Relaxed structures: Fd-3m Ge(110) on F-43m BeTe(110)

1 cell of Ge(110) on 1 of BeTe(110), with [1-10] along [1-10]; the film is strained by −0.2% and −0.2% in the plane and +0.3% along its normal. The learned potential PET-MAD placed the film on the substrate, for up to three pairs of terminations. DFT then relaxed up to 6 Å on each side of the interface, with the rest of the substrate held and the rest of the film rigid, and the same atoms of each slab alone.

The interface (Be10Ge22H2Te10), relaxed in r2SCAN+rVV10:
44
Lattice="3.9915 0 0 0 5.6448 0 0 0 56" pbc="T T F"
Te 0.005 1.301 7.325
Be 2.001 2.413 7.966
Be 0.002 0.013 9.406
Te 1.998 4.237 9.489
Te 0.002 1.399 11.453
Be 1.998 2.812 11.479
Be 0 0 13.45
Te 1.996 4.234 13.45
Te 0 1.411 15.445
Be 1.996 2.822 15.445
Be 0 0 17.441
Te 1.996 4.234 17.441
Te 0 1.411 19.437
Be 1.996 2.822 19.437
Be 3.989 0.005 21.429
Te 1.994 4.239 21.424
Te 3.988 1.417 23.415
Be 1.992 2.817 23.409
Te 1.991 4.283 25.367
Be 3.987 0.057 25.456
Ge 3.986 1.339 27.29
Ge 1.99 2.734 27.563
Ge 3.985 0.066 29.392
Ge 1.989 4.295 29.443
Ge 3.984 1.451 31.413
Ge 1.988 2.865 31.43
Ge 3.984 0.051 33.424
Ge 1.988 4.28 33.424
Ge 3.984 1.458 35.43
Ge 1.989 2.873 35.43
Ge 3.984 0.051 37.436
Ge 1.988 4.28 37.436
Ge 3.984 1.458 39.442
Ge 1.989 2.873 39.442
Ge 3.984 0.051 41.448
Ge 1.988 4.28 41.448
Ge 3.986 1.457 43.452
Ge 1.991 2.873 43.451
Ge 3.988 0.052 45.456
Ge 1.992 4.28 45.455
Ge 3.987 1.478 47.433
Ge 1.992 2.857 47.433
H 3.991 0.563 48.671
H 1.994 3.77 48.674

The strained slab of Fd-3m Ge(110) alone (Ge22H2), relaxed in r2SCAN+rVV10:
24
Lattice="3.9915 0 0 0 5.6448 0 0 0 35.84" pbc="T T F"
Ge 3.974 1.191 7.128
Ge 1.979 2.425 7.904
Ge 3.977 0.074 9.406
Ge 1.981 4.282 9.458
Ge 3.978 1.435 11.457
Ge 1.983 2.858 11.485
Ge 3.98 0.046 13.483
Ge 1.984 4.276 13.483
Ge 3.98 1.454 15.489
Ge 1.984 2.869 15.489
Ge 3.98 0.046 17.496
Ge 1.984 4.276 17.496
Ge 3.98 1.454 19.502
Ge 1.984 2.869 19.502
Ge 3.98 0.046 21.508
Ge 1.984 4.276 21.508
Ge 3.982 1.453 23.512
Ge 1.987 2.869 23.511
Ge 3.984 0.048 25.516
Ge 1.987 4.276 25.515
Ge 3.983 1.473 27.492
Ge 1.987 2.853 27.492
H 3.987 0.559 28.731
H 1.99 3.765 28.733
